Relaxed structures from a DFT study of the asymmetric 73° grain boundary (1 0 -1)/(2 -1 -9) in D023 Al3Zr

They can include metastable forms and reference structures, such as a clean host or a free molecule. Learned potentials proposed many of the starting structures, and made any amorphous part.

A form of the boundary (138 Al and 46 Zr atoms), relaxed in r2SCAN:
184
Lattice="9.0065 0 -0.0096 -2.667 11.7498 -0.0048 1.152 -5.5188 30.5049" pbc="T T T"
Al 0 0 0
Al 8.082 3.899 -0.014
Al -1.775 7.83 0.011
Al 1.604 2.436 0.478
Al 0.73 6.351 0.482
Al -0.166 10.246 0.487
Al 4.064 0.923 0.983
Al 3.178 4.865 0.992
Al 2.289 8.748 0.986
Zr 5.751 3.391 1.501
Zr 4.866 7.304 1.52
Zr 3.968 11.186 1.487
Al 8.115 1.86 1.919
Al 7.23 5.789 1.963
Al 6.348 9.674 1.966
Zr 1.484 0.323 2.384
Zr 0.6 4.286 2.381
Zr -0.281 8.163 2.426
Al 3.181 2.787 2.899
Al 1.423 10.59 2.923
Al 2.287 6.737 2.963
Al 5.654 1.254 3.41
Al 4.786 5.277 3.454
Al 3.836 9.109 3.515
Al 8.068 -0.232 3.857
Al 7.278 3.742 3.899
Al 6.348 7.638 3.996
Al 0.666 2.248 4.275
Al -0.209 6.139 4.429
Al -1.038 10.022 4.386
Al 3.231 0.655 4.781
Al 2.323 4.687 4.821
Al 1.409 8.611 4.988
Zr 4.909 3.212 5.28
Zr 5.768 -0.725 5.533
Zr 4.009 7.084 5.63
Al 7.252 1.637 5.748
Al 5.475 9.519 5.878
Al 6.442 5.584 5.96
Zr 0.581 0.177 6.062
Al 2.368 2.532 6.413
Zr -0.177 3.976 6.368
Zr -1.127 8.026 6.445
Al 1.322 6.451 6.656
Al 3.089 -1.153 6.934
Al 4.637 1.279 7.319
Al 4.185 4.752 7.562
Al 6.407 3.379 7.658
Al 5.581 7.412 8.014
Al 3.726 9.494 8.212
Al -2.304 10.121 8.175
Al 1.524 1.013 8.472
Zr 7.456 0.624 8.577
Al 1.901 3.862 8.591
Al 2.927 6.808 8.634
Al 0.896 8.7 8.931
Al -0.604 3.193 9.261
Zr 0.111 5.941 9.284
Zr 4.54 -0.447 9.481
Al 6.396 5.27 9.81
Al 5.438 2.361 9.886
Al -1.653 8.06 9.876
Al 1.913 -0.888 10.342
Al 2.883 1.887 10.503
Zr 3.724 4.715 10.6
Al 4.69 7.413 10.641
Zr 8.2 -1.65 10.764
Al 0.122 1.183 11.058
Al 1.043 4.084 11.261
Al 1.932 6.82 11.298
Al 2.837 9.554 11.437
Al 6.421 0.53 11.631
Zr 7.342 3.447 11.908
Al -0.789 6.196 11.957
Zr 0.162 8.861 12.04
Al 3.745 -0.028 12.348
Al 4.637 2.809 12.546
Al 5.547 5.564 12.617
Al 6.455 8.369 12.791
Al 1.021 -0.647 13
Zr 1.917 2.241 13.218
Al 2.846 4.961 13.303
Zr 3.744 7.654 13.348
Al 7.317 -1.238 13.605
Al 8.221 1.52 13.782
Al 0.116 4.333 13.96
Al 1.038 7.138 14.112
Al 4.616 -1.857 14.271
Zr 5.525 1.007 14.522
Al 6.443 3.717 14.597
Zr 7.34 6.433 14.665
Al 1.923 -2.466 14.93
Al 2.82 0.304 15.093
Al 3.729 3.106 15.251
Al 4.639 5.907 15.41
Al 5.535 8.677 15.573
Zr 0.119 -0.222 15.838
Al 1.016 2.495 15.905
Zr 1.934 5.204 15.98
Al 2.843 8.068 16.232
Al 6.421 -0.926 16.391
Al 7.343 1.878 16.542
Al -0.762 4.691 16.721
Al 0.142 7.45 16.897
Zr 3.714 -1.443 17.154
Al 4.613 1.25 17.199
Zr 5.542 3.971 17.285
Al 6.438 6.858 17.503
Al 1.004 -2.158 17.711
Al 1.912 0.647 17.885
Al 2.822 3.403 17.956
Al 3.714 6.239 18.154
Zr 7.296 -2.65 18.462
Al 8.247 0.015 18.545
Zr 0.117 2.764 18.595
Al 1.038 5.681 18.872
Al 4.622 -3.343 19.066
Al 5.527 -0.609 19.204
Al 6.416 2.127 19.241
Al 7.337 5.028 19.445
Zr -0.741 7.861 19.738
Al 2.769 -1.202 19.861
Zr 3.735 1.497 19.902
Al 4.576 4.324 20
Al 5.546 7.099 20.161
Al 9.112 -1.849 20.626
Al 2.021 3.85 20.616
Al 1.063 0.942 20.693
Zr 2.919 6.658 21.022
Zr 7.348 0.27 21.219
Al 8.063 3.018 21.242
Al 6.563 -2.489 21.572
Al 4.532 -0.597 21.868
Al 5.558 2.349 21.912
Zr 0.003 5.587 21.925
Al 5.935 5.198 22.03
Al 9.763 -3.909 22.327
Al 3.733 -3.283 22.291
Al 1.877 -1.201 22.489
Al 1.052 2.832 22.845
Al 3.273 1.459 22.941
Al 2.822 4.932 23.184
Al 4.37 7.364 23.568
Al 6.137 -0.24 23.846
Zr 8.586 -1.815 24.058
Zr 7.636 2.235 24.134
Al 5.091 3.679 24.09
Zr 6.878 6.034 24.441
Al 1.017 0.627 24.543
Al 1.984 -3.308 24.624
Al 0.207 4.574 24.754
Zr 3.45 -0.873 24.872
Zr 1.69 6.936 24.97
Zr 2.549 2.999 25.222
Al 6.05 -2.4 25.515
Al 5.136 1.524 25.681
Al 4.228 5.557 25.722
Al 8.497 -3.811 26.116
Al 7.668 0.072 26.073
Al 6.793 3.963 26.227
Al 1.111 -1.427 26.506
Al 0.181 2.469 26.603
Al -0.609 6.443 26.646
Al 3.623 -2.897 26.988
Al 2.673 0.934 27.048
Al 1.805 4.957 27.092
Al 5.172 -0.526 27.539
Al 6.036 -4.379 27.58
Al 4.278 3.424 27.604
Zr 7.74 -1.952 28.077
Zr 6.858 1.925 28.122
Zr 5.975 5.888 28.119
Al 1.111 -3.463 28.536
Al 0.229 0.422 28.539
Al -0.657 4.351 28.584
Zr 3.491 -4.975 29.016
Zr 2.593 -1.093 28.982
Zr 1.708 2.82 29.001
Al 5.17 -2.537 29.516
Al 4.281 1.346 29.51
Al 3.395 5.288 29.519
Al 7.625 -4.035 30.015
Al 6.728 -0.14 30.021
Al 5.855 3.775 30.025

A form of the boundary (144 Al and 48 Zr atoms), relaxed in r2SCAN:
192
Lattice="9.0065 0 -0.0012 -2.667 11.7498 0.0112 2.2684 4.7032 31.9136" pbc="T T T"
Al 0 0 0
Al -1.773 7.832 0.006
Al 1.611 2.422 0.486
Al 0.72 6.35 0.482
Al -0.167 10.262 0.489
Al 4.066 0.922 0.985
Al 3.176 4.852 0.981
Al 2.29 8.764 0.983
Zr 5.751 3.374 1.496
Zr 4.864 7.311 1.499
Zr 3.976 11.196 1.502
Al 8.115 1.853 1.927
Al 7.228 5.785 1.966
Al 6.349 9.688 1.959
Zr 0.597 4.263 2.381
Zr -0.28 8.181 2.413
Zr -1.189 12.079 2.412
Al 3.178 2.763 2.915
Al 2.299 6.739 2.933
Al 1.417 10.6 2.923
Al 5.672 1.253 3.432
Al 4.781 5.253 3.414
Al 3.848 9.133 3.494
Al 7.269 3.723 3.904
Al 6.339 7.666 3.94
Al 5.417 11.529 3.925
Al 0.616 2.236 4.337
Al -0.207 6.13 4.377
Al -1.067 10.034 4.405
Al 2.299 4.671 4.766
Al 0.575 12.383 4.821
Al 1.407 8.6 4.936
Zr 4.906 3.177 5.284
Zr 3.955 7.096 5.495
Zr 3.138 11.025 5.569
Al 6.4 5.604 5.704
Al 7.223 1.698 5.946
Al 5.48 9.446 5.95
Zr 6.891 11.924 6.192
Al 2.337 2.512 6.39
Zr -0.254 4.064 6.39
Zr -1.093 7.971 6.386
Al 1.331 6.463 6.637
Al 0.503 10.439 6.895
Al 3.611 4.743 7.297
Al 4.718 1.324 7.393
Al 6.106 3.832 7.824
Zr 5.603 6.903 8.121
Al 3.754 9.22 8.204
Al 6.813 9.922 8.198
Al 4.711 11.775 8.313
Al -0.497 12.446 8.382
Al 1.791 3.401 8.739
Al 2.884 6.76 8.756
Al 0.905 8.624 8.942
Al 8.228 2.86 9.15
Zr 0.217 5.773 9.3
Zr 2.05 11.195 9.464
Al 5.647 2.183 9.907
Al 7.459 7.916 9.973
Al 6.58 5.182 10.097
Al -0.675 10.755 10.389
Zr 3.83 4.583 10.527
Al 3.018 1.742 10.585
Al 4.759 7.308 10.746
Zr 5.604 9.979 10.747
Al 6.543 12.818 11.046
Al 1.131 3.911 11.302
Al 2.014 6.651 11.38
Al 2.929 9.436 11.479
Al 3.869 12.175 11.71
Zr 7.462 3.309 11.982
Al 8.366 6.058 12.037
Zr 0.251 8.741 12.077
Al 1.187 11.579 12.395
Al 4.751 2.681 12.567
Al 5.629 5.421 12.701
Al 6.555 8.234 12.83
Al 7.464 10.977 13.038
Zr 2.029 2.105 13.275
Al 2.947 4.825 13.319
Zr 3.844 7.532 13.406
Al 4.752 10.377 13.65
Al 5.663 13.126 13.821
Al 9.241 4.206 14.017
Al 1.142 7.01 14.16
Al 2.057 9.764 14.311
Zr 2.96 12.632 14.579
Al 6.541 3.592 14.657
Zr 7.448 6.304 14.733
Al 8.36 9.157 14.969
Al 0.258 11.921 15.131
Al 3.835 2.988 15.3
Al 4.742 5.783 15.472
Al 5.654 8.552 15.622
Zr 6.562 11.402 15.875
Al 1.132 2.366 15.955
Zr 2.042 5.081 16.034
Al 2.949 7.93 16.287
Al 3.861 10.7 16.437
Al 4.769 13.494 16.61
Al 8.346 4.562 16.779
Al 0.243 7.325 16.941
Zr 1.156 10.179 17.176
Zr 5.644 3.851 17.331
Al 2.062 12.891 17.252
Al 6.547 6.718 17.598
Al 7.462 9.472 17.75
Al -0.637 12.277 17.893
Al 2.941 3.357 18.089
Al 3.852 6.105 18.26
Zr 4.759 8.951 18.503
Al 5.656 11.657 18.59
Zr 6.574 14.378 18.634
Al 1.14 5.506 18.872
Al 2.048 8.248 19.08
Al 2.974 11.062 19.208
Al 3.853 13.801 19.343
Al 7.417 4.903 19.515
Zr 8.353 7.742 19.833
Al 0.238 10.425 19.872
Zr 1.141 13.174 19.927
Al 4.735 4.307 20.2
Al 5.674 7.047 20.43
Al 6.59 9.831 20.529
Al 7.473 12.572 20.608
Al 2.061 3.665 20.864
Zr 2.999 6.503 21.162
Al 3.845 9.175 21.164
Al 5.585 14.74 21.325
Zr 4.774 11.899 21.383
Al 9.278 5.728 21.52
Al 2.023 11.301 21.812
Al 1.145 8.566 21.937
Al 2.956 14.3 22.003
Zr 6.554 5.287 22.445
Zr 8.387 10.709 22.609
Al 0.376 13.622 22.76
Al 7.698 7.859 22.967
Al 5.719 9.722 23.153
Al 6.812 13.081 23.17
Al 9.101 4.036 23.528
Al 3.893 4.708 23.597
Al 1.79 6.561 23.712
Al 4.85 7.262 23.706
Zr 3.001 9.579 23.788
Al 2.498 12.651 24.086
Al 3.886 15.158 24.516
Al 4.993 11.74 24.613
Al 8.1 6.043 25.015
Al 7.273 10.019 25.272
Zr 9.697 8.512 25.524
Zr -0.149 12.418 25.521
Al 6.266 13.971 25.519
Zr 1.712 4.559 25.718
Al 3.123 7.037 25.96
Al 1.381 14.785 25.963
Al 2.203 10.878 26.206
Zr 5.466 5.458 26.341
Zr 4.648 9.386 26.415
Zr 3.697 13.306 26.626
Al 7.197 7.883 26.973
Al 8.028 4.099 27.089
Al 6.305 11.811 27.144
Al 9.671 6.449 27.505
Al 8.811 10.352 27.533
Al 7.988 14.246 27.572
Al 3.187 4.953 27.984
Al 2.264 8.817 27.97
Al 1.335 12.759 28.006
Al 4.755 7.349 28.415
Al 3.823 11.229 28.496
Al 2.931 15.23 28.477
Al 7.187 5.883 28.987
Al 6.305 9.744 28.977
Al 5.426 13.719 28.994
Zr 9.792 4.403 29.497
Zr 8.884 8.301 29.497
Zr 8.006 12.22 29.529
Al 1.376 10.698 29.944
Al 2.254 6.795 29.951
Al 0.488 14.63 29.983
Zr 4.628 5.286 30.407
Zr 3.74 9.172 30.41
Zr 2.852 13.108 30.414
Al 6.314 7.718 30.927
Al 5.428 11.63 30.929
Al 4.537 15.56 30.925
Al 8.771 6.22 31.42
Al 7.884 10.132 31.427
Al 6.993 14.061 31.424
Al 10.376 8.651 31.903

A form of the boundary (138 Al and 46 Zr atoms), relaxed in r2SCAN:
184
Lattice="9.0065 0 0.006 -2.667 11.7498 0.003 -4.0324 1.5542 30.5766" pbc="T T T"
Zr 6.428 0.442 0.466
Zr 5.543 4.354 0.455
Zr 4.654 8.277 0.465
Al 8.124 2.885 0.968
Al 7.229 6.809 0.971
Al 6.348 10.72 0.976
Al 1.582 1.38 1.456
Al 0.691 5.318 1.468
Al -0.208 9.225 1.462
Al 3.172 3.823 1.946
Al 2.284 7.737 1.961
Al 1.398 11.644 1.952
Al 5.672 2.323 2.441
Al 4.767 6.245 2.439
Al 3.897 10.167 2.448
Al 8.145 0.814 2.933
Al 7.232 4.76 2.901
Al 6.36 8.663 2.945
Zr 0.82 3.258 3.423
Zr -0.093 7.227 3.454
Zr -0.951 11.091 3.451
Al 3.194 1.733 3.896
Al 2.263 5.683 3.916
Al 1.411 9.618 3.93
Zr 4.651 4.137 4.344
Zr 5.556 0.25 4.376
Zr 3.789 8.105 4.365
Al 7.258 2.687 4.806
Al 6.349 6.607 4.911
Al 5.488 10.499 4.872
Al -0.284 5.115 5.315
Al 0.759 1.129 5.396
Al -1.038 9.066 5.485
Al 2.308 3.514 5.802
Al 1.393 7.65 5.872
Al 0.55 11.492 5.968
Al 3.84 6.057 6.225
Al 2.959 10.007 6.428
Al 4.784 2.053 6.574
Al 7.231 0.635 6.65
Al 6.347 4.414 6.729
Al 5.493 8.5 6.822
Zr -0.046 3.052 7.232
Al 1.424 5.536 7.337
Zr -0.922 7.013 7.532
Zr -1.805 10.908 7.621
Al 0.717 9.525 7.751
Al 2.384 1.578 7.906
Zr 3.559 4.115 8.204
Al 5.43 6.283 8.335
Zr 2.919 7.759 8.361
Al 4.53 10.257 8.638
Al -0.865 1.017 8.977
Al 5.531 0.529 9.327
Zr 6.57 3.281 9.461
Al 0.362 4.696 9.471
Al -0.59 8.918 9.868
Al 0.312 11.516 9.909
Al -1.731 5.979 10.138
Al 3.919 2.553 10.365
Zr 5.672 8.268 10.507
Zr 1.14 1.984 10.645
Al 4.693 5.364 10.613
Al -2.396 10.969 10.602
Al 2.214 4.755 11.213
Al 3.81 10.374 11.239
Al 2.982 7.64 11.287
Al -1.602 1.428 11.537
Al -0.691 4.106 11.847
Zr 0.28 6.964 11.897
Al 1.185 9.72 11.872
Zr 4.742 0.667 12.153
Al 5.667 3.536 12.436
Al -2.462 6.408 12.621
Al -1.526 9.117 12.6
Al -0.63 11.898 12.739
Al 2.945 2.885 13.064
Zr 3.856 5.779 13.327
Al 4.766 8.527 13.26
Zr -3.319 11.219 13.348
Al 0.27 2.294 13.67
Al 1.163 5.068 13.851
Al 2.053 7.902 13.936
Al 2.978 10.682 14.123
Al 6.554 1.697 14.338
Zr -1.54 4.57 14.606
Al -0.619 7.282 14.599
Zr 0.264 9.994 14.674
Al 3.84 1.083 14.988
Al 4.762 3.848 15.177
Al -3.34 6.658 15.289
Al -2.434 9.468 15.402
Al -1.513 12.233 15.591
Zr 2.063 3.322 15.904
Al 2.946 6.035 15.98
Zr 3.867 8.746 15.972
Al -4.227 11.619 16.24
Al -0.651 2.635 16.456
Al 0.274 5.414 16.642
Al 1.165 8.248 16.728
Al 2.057 11.023 16.909
Zr 5.647 2.097 17.231
Al -2.439 4.789 17.319
Zr -1.529 7.537 17.251
Al -0.617 10.432 17.515
Al 2.958 1.418 17.839
Al 3.853 4.199 17.979
Al 4.79 6.909 17.957
Al -3.339 9.781 18.142
Zr -2.414 12.649 18.425
Al 1.143 3.596 18.707
Zr 2.048 6.352 18.682
Al 3.018 9.21 18.732
Al 3.929 11.888 19.042
Al -1.482 2.942 19.339
Al -0.654 5.676 19.292
Al 0.113 8.562 19.365
Zr 1.188 11.332 19.933
Al 4.723 2.348 19.976
Al -2.365 7.952 19.965
Zr -3.345 5.048 20.072
Al -1.591 10.764 20.213
Al 4.058 7.337 20.441
Al 2.016 1.8 20.669
Al 2.918 4.399 20.711
Al 1.966 8.62 21.108
Zr -4.243 10.035 21.117
Al -3.203 12.787 21.252
Al 3.193 12.3 21.601
Al -2.203 3.059 21.94
Zr -0.591 5.558 22.218
Al -3.102 7.033 22.243
Zr -1.232 9.202 22.374
Al -0.057 11.738 22.672
Al 1.61 3.792 22.827
Zr 4.133 2.409 22.957
Zr 3.25 6.303 23.047
Al 0.904 7.78 23.242
Zr 2.373 10.264 23.346
Al -3.166 4.816 23.757
Al -4.02 8.902 23.85
Al -4.904 12.681 23.929
Al -2.456 11.263 24.005
Al -0.632 3.309 24.151
Al -1.513 7.259 24.354
Al 1.778 1.824 24.611
Al 0.934 5.666 24.707
Al 0.02 9.803 24.777
Al 3.365 4.251 25.093
Al 1.568 12.188 25.183
Al 2.612 8.202 25.263
Al -3.16 2.817 25.706
Al -4.021 6.709 25.668
Al -4.93 10.629 25.773
Zr -1.462 5.211 26.213
Zr -2.324 9.179 26.235
Zr -3.228 13.067 26.202
Al 0.916 3.699 26.649
Al 0.065 7.633 26.662
Al -0.867 11.584 26.682
Zr 3.279 2.225 27.128
Zr 2.42 6.089 27.124
Zr 1.508 10.059 27.155
Al -4.033 4.653 27.634
Al -5.818 12.502 27.645
Al -4.904 8.556 27.678
Al -1.57 3.149 28.131
Al -2.44 7.072 28.14
Al -3.344 10.993 28.137
Al 0.929 1.673 28.627
Al 0.043 5.579 28.618
Al -0.845 9.493 28.632
Al 2.535 4.091 29.116
Al 1.636 7.998 29.11
Al 0.746 11.937 29.122
Al -4.02 2.597 29.602
Al -4.902 6.508 29.607
Al -5.797 10.431 29.61
Zr -2.326 5.04 30.114
Zr -3.216 8.963 30.123
Zr -4.1 12.875 30.112
Al 0.044 3.525 30.577
Al -0.863 7.429 30.577
Al -1.749 11.345 30.579

A form of the boundary (138 Al and 46 Zr atoms), relaxed in r2SCAN:
184
Lattice="9.0065 0 -0.0013 -2.667 11.7498 0.0057 0.7792 -5.7123 30.4911" pbc="T T T"
Al 0 0 0
Al 7.228 7.828 0.012
Al 1.606 2.433 0.477
Al 0.718 6.347 0.476
Al -0.17 10.248 0.488
Al 4.062 0.929 0.983
Al 3.177 4.856 0.989
Al 2.288 8.752 0.986
Zr 5.75 3.389 1.505
Zr 4.863 7.294 1.518
Zr 3.968 11.198 1.492
Al 8.12 1.861 1.91
Al 7.229 5.784 1.95
Al 6.338 9.677 1.962
Zr 1.485 0.326 2.391
Zr 0.599 4.275 2.385
Zr -0.29 8.167 2.418
Al 3.179 2.789 2.918
Al 2.285 6.721 2.941
Al 1.415 10.595 2.916
Al 5.644 1.284 3.412
Al 4.768 5.252 3.473
Al 3.858 9.099 3.483
Al 8.079 -0.208 3.872
Al 7.261 3.725 3.901
Al 6.328 7.633 3.983
Al 0.676 2.223 4.289
Al -0.239 6.143 4.381
Al -1.092 10.021 4.382
Al 3.229 0.663 4.816
Al 2.324 4.679 4.823
Al 1.414 8.576 4.909
Zr 5.767 -0.727 5.432
Zr 4.938 3.21 5.355
Zr 3.982 7.073 5.636
Al 5.446 9.509 5.912
Al 7.259 1.684 5.966
Al 6.419 5.577 6.015
Zr 0.567 0.162 6.138
Zr -0.174 4.036 6.251
Zr -1.169 7.996 6.407
Al 2.326 2.536 6.46
Al 1.276 6.48 6.622
Al 0.552 10.353 6.783
Al 4.806 1.28 7.349
Al 4.263 4.695 7.685
Al 3.178 9.132 7.705
Al 7.183 -0.293 8.017
Al 6.666 3.585 7.953
Al 5.477 7.501 8.014
Al 2.318 0.569 8.222
Al -2.157 10.07 8.2
Al 1.819 3.99 8.515
Zr -0.116 1.955 8.722
Al 2.785 6.653 8.663
Al 0.689 8.571 8.937
Zr -0.203 5.781 9.144
Zr 4.57 -0.597 9.423
Al 5.363 2.239 9.863
Al 6.131 5.331 9.888
Al -1.835 8.006 9.925
Al 1.753 -0.767 10.412
Al 2.648 1.876 10.435
Zr 3.539 4.644 10.646
Al 4.48 7.395 10.638
Zr 8.006 -1.645 10.657
Al 0.807 3.891 11.091
Al 1.709 6.721 11.244
Al -0.107 1.056 11.36
Al 2.693 9.509 11.513
Al 6.236 0.497 11.684
Zr 7.157 3.359 11.867
Al -0.961 6.099 11.892
Zr -0.004 8.808 12.003
Al 3.593 -0.09 12.355
Al 4.474 2.708 12.518
Al 5.372 5.5 12.597
Al 6.277 8.307 12.731
Al 0.873 -0.75 13.058
Zr 1.774 2.166 13.247
Al 2.645 4.885 13.281
Zr 3.565 7.577 13.344
Al 7.162 -1.296 13.609
Al 8.051 1.509 13.876
Al -0.051 4.256 13.898
Al 0.858 7.071 14.084
Al 4.441 -1.939 14.278
Zr 5.351 0.921 14.55
Al 6.272 3.639 14.577
Zr 7.167 6.366 14.619
Al 1.748 -2.561 14.944
Al 2.648 0.211 15.102
Al 3.557 3.026 15.247
Al 4.466 5.84 15.391
Al 5.366 8.613 15.55
Zr -0.053 -0.314 15.875
Al 0.842 2.412 15.917
Zr 1.763 5.13 15.944
Al 2.673 7.99 16.215
Al 6.256 -1.02 16.41
Al 7.166 1.796 16.596
Al -0.937 4.542 16.618
Al -0.048 7.347 16.884
Zr 3.549 -1.526 17.15
Al 4.469 1.166 17.213
Zr 5.34 3.885 17.247
Al 6.241 6.801 17.436
Al 0.838 -2.256 17.763
Al 1.742 0.551 17.897
Al 2.64 3.343 17.976
Al 3.521 6.141 18.138
Zr 7.118 -2.757 18.491
Al 8.075 -0.048 18.602
Zr -0.043 2.692 18.627
Al 0.879 5.555 18.809
Al 4.422 -3.458 18.98
Al 7.221 4.995 19.134
Al 5.405 -0.67 19.25
Al 6.307 2.16 19.402
Zr 3.575 1.408 19.848
Zr -0.891 7.696 19.836
Al 2.634 -1.344 19.856
Al 4.466 4.175 20.059
Al 5.362 6.818 20.082
Al 8.949 -1.955 20.569
Al 0.983 0.72 20.606
Al 1.751 3.813 20.63
Zr 2.544 6.648 21.071
Zr 7.318 0.27 21.35
Al 6.426 -2.52 21.557
Al 4.33 -0.602 21.831
Zr 7.23 4.097 21.771
Al 5.295 2.061 21.979
Al 9.271 -4.019 22.293
Al 4.796 5.482 22.272
Al 1.638 -1.45 22.479
Al 0.448 2.466 22.541
Al -0.068 6.344 22.477
Al 3.937 -3.081 22.789
Al 2.851 1.356 22.809
Al 2.308 4.771 23.145
Al 6.562 -4.302 23.711
Al 5.839 -0.428 23.872
Al 4.789 3.515 24.034
Zr 8.283 -1.945 24.087
Zr 7.288 2.015 24.243
Zr 6.547 5.89 24.356
Al 0.695 0.474 24.479
Al -0.144 4.367 24.528
Al 1.669 -3.457 24.582
Zr 3.132 -1.022 24.858
Zr 2.176 2.841 25.138
Zr 1.347 6.778 25.062
Al 5.7 -2.525 25.584
Al 4.79 1.372 25.671
Al 3.885 5.388 25.678
Al 8.206 -3.97 26.112
Al 7.353 -0.092 26.113
Al 6.438 3.828 26.205
Al 0.786 -1.582 26.511
Al -0.147 2.326 26.593
Al -0.965 6.259 26.622
Al 3.257 -3.048 27.01
Al 2.346 0.799 27.021
Al 1.47 4.768 27.082
Al 5.699 -4.544 27.578
Al 4.829 -0.67 27.552
Al 3.935 3.262 27.576
Zr 7.404 -2.116 28.076
Zr 6.516 1.776 28.109
Zr 5.63 5.726 28.103
Al 0.776 -3.626 28.532
Al -0.115 0.267 28.544
Al -1.006 4.19 28.584
Zr 3.146 -5.146 29.002
Zr 2.251 -1.243 28.976
Zr 1.364 2.662 28.989
Al 4.827 -2.701 29.507
Al 3.937 1.196 29.505
Al 3.052 5.123 29.511
Al 7.284 -4.197 30.006
Al 6.396 -0.296 30.017
Al 5.508 3.619 30.017
Al -0.114 -1.777 30.482

A form of the boundary (138 Al and 46 Zr atoms), relaxed in r2SCAN:
184
Lattice="9.0065 0 -0.0088 -2.667 11.7498 -0.0018 1.1485 -5.5288 30.505" pbc="T T T"
Al 0 0 0
Al -1.775 7.83 0.011
Al 1.604 2.437 0.478
Al 0.731 6.351 0.482
Al -0.165 10.246 0.487
Al 4.064 0.924 0.983
Al 3.178 4.865 0.992
Al 2.289 8.748 0.987
Zr 5.751 3.391 1.502
Zr 4.866 7.304 1.52
Zr 3.968 11.186 1.487
Al 8.115 1.86 1.919
Al 7.23 5.789 1.963
Al 6.348 9.674 1.967
Zr 1.484 0.323 2.384
Zr 0.6 4.286 2.381
Zr -0.281 8.162 2.425
Al 3.181 2.787 2.899
Al 1.422 10.59 2.922
Al 2.286 6.737 2.963
Al 5.652 1.254 3.41
Al 4.785 5.277 3.455
Al 3.835 9.108 3.515
Al 8.068 -0.232 3.857
Al 7.277 3.742 3.899
Al 6.347 7.638 3.997
Al 0.667 2.248 4.275
Al -0.21 6.139 4.43
Al -1.038 10.022 4.386
Al 3.23 0.655 4.781
Al 2.322 4.687 4.822
Al 1.408 8.61 4.987
Zr 4.909 3.212 5.281
Zr 5.767 -0.726 5.532
Zr 4.008 7.084 5.632
Al 7.251 1.636 5.748
Al 5.474 9.519 5.878
Al 6.442 5.584 5.959
Zr 0.581 0.177 6.062
Al 2.367 2.532 6.413
Zr -0.177 3.975 6.368
Zr -1.128 8.026 6.445
Al 1.32 6.45 6.657
Al 3.089 -1.154 6.934
Al 4.638 1.278 7.319
Al 4.187 4.754 7.563
Al 6.408 3.378 7.658
Al 5.581 7.413 8.014
Al 3.726 9.495 8.212
Al -2.304 10.121 8.176
Al 1.527 1.014 8.472
Zr 7.457 0.626 8.579
Al 1.902 3.863 8.591
Al 2.926 6.809 8.635
Al 0.895 8.701 8.931
Al -0.601 3.193 9.261
Zr 0.111 5.942 9.285
Zr 4.541 -0.446 9.482
Al 6.396 5.27 9.809
Al 5.437 2.36 9.886
Al -1.653 8.061 9.877
Al 1.911 -0.886 10.344
Al 2.881 1.888 10.504
Zr 3.724 4.714 10.602
Al 4.69 7.413 10.642
Zr 8.199 -1.651 10.764
Al 0.121 1.183 11.058
Al 1.043 4.083 11.261
Al 1.931 6.819 11.3
Al 2.836 9.554 11.438
Al 6.421 0.53 11.632
Zr 7.341 3.447 11.908
Al -0.789 6.196 11.958
Zr 0.162 8.86 12.041
Al 3.744 -0.029 12.349
Al 4.636 2.807 12.547
Al 5.547 5.563 12.618
Al 6.455 8.369 12.792
Al 1.02 -0.647 13.001
Zr 1.917 2.24 13.218
Al 2.846 4.961 13.304
Zr 3.744 7.654 13.35
Al 7.316 -1.239 13.606
Al 8.22 1.519 13.782
Al 0.116 4.333 13.961
Al 1.037 7.137 14.112
Al 4.615 -1.858 14.271
Zr 5.525 1.006 14.523
Al 6.443 3.716 14.598
Zr 7.34 6.432 14.666
Al 1.923 -2.467 14.93
Al 2.82 0.303 15.093
Al 3.729 3.105 15.252
Al 4.668 5.918 15.401
Al 5.565 8.688 15.564
Zr 0.148 -0.211 15.829
Al 1.045 2.505 15.896
Zr 1.963 5.215 15.971
Al 2.873 8.079 16.223
Al 6.451 -0.916 16.382
Al 7.372 1.888 16.534
Al -0.732 4.702 16.712
Al 0.172 7.46 16.889
Zr 3.743 -1.433 17.145
Al 4.642 1.26 17.19
Zr 5.571 3.981 17.276
Al 6.468 6.868 17.494
Al 1.033 -2.148 17.703
Al 1.941 0.658 17.876
Al 2.852 3.414 17.947
Al 3.744 6.25 18.145
Zr 7.326 -2.64 18.454
Al 8.277 0.025 18.536
Zr 0.147 2.774 18.587
Al 1.067 5.691 18.863
Al 4.652 -3.333 19.057
Al 5.557 -0.598 19.194
Al 6.445 2.138 19.233
Al 7.367 5.038 19.436
Zr -0.711 7.872 19.73
Al 2.798 -1.192 19.852
Zr 3.764 1.507 19.893
Al 4.607 4.333 19.99
Al 5.577 7.107 20.15
Al 9.141 -1.84 20.618
Al 2.051 3.861 20.608
Al 1.092 0.951 20.685
Zr 2.947 6.667 21.013
Zr 7.377 0.279 21.209
Al 8.089 3.028 21.234
Al 6.593 -2.48 21.563
Al 4.562 -0.589 21.859
Al 5.586 2.358 21.904
Zr 0.031 5.595 21.916
Al 5.961 5.207 22.023
Al 9.792 -3.9 22.319
Al 3.762 -3.274 22.283
Al 1.907 -1.192 22.48
Al 1.08 2.843 22.836
Al 3.301 1.467 22.931
Al 2.85 4.943 23.176
Al 4.399 7.375 23.56
Al 6.168 -0.229 23.837
Zr 8.616 -1.805 24.049
Zr 7.665 2.246 24.127
Al 5.121 3.689 24.082
Zr 6.907 6.044 24.433
Al 1.046 0.637 24.535
Al 2.014 -3.298 24.616
Al 0.237 4.585 24.747
Zr 3.48 -0.863 24.863
Zr 1.721 6.946 24.962
Zr 2.579 3.009 25.214
Al 6.08 -2.389 25.507
Al 5.166 1.534 25.672
Al 4.258 5.566 25.714
Al 8.526 -3.801 26.108
Al 7.698 0.082 26.065
Al 6.821 3.973 26.219
Al 1.141 -1.417 26.498
Al 0.211 2.479 26.595
Al -0.58 6.453 26.637
Al 3.653 -2.887 26.98
Al 2.703 0.944 27.04
Al 1.836 4.967 27.084
Al 5.202 -0.516 27.531
Al 6.066 -4.369 27.572
Al 4.307 3.434 27.596
Zr 7.769 -1.941 28.069
Zr 6.888 1.935 28.113
Zr 6.004 5.898 28.111
Al 1.14 -3.453 28.528
Al 0.258 0.432 28.531
Al -0.627 4.361 28.576
Zr 3.52 -4.965 29.008
Zr 2.622 -1.083 28.974
Zr 1.737 2.83 28.993
Al 5.199 -2.527 29.508
Al 4.31 1.356 29.502
Al 3.424 5.297 29.511
Al 7.653 -4.025 30.007
Al 6.757 -0.13 30.013
Al 5.884 3.784 30.016
Al 9.263 -1.609 30.483
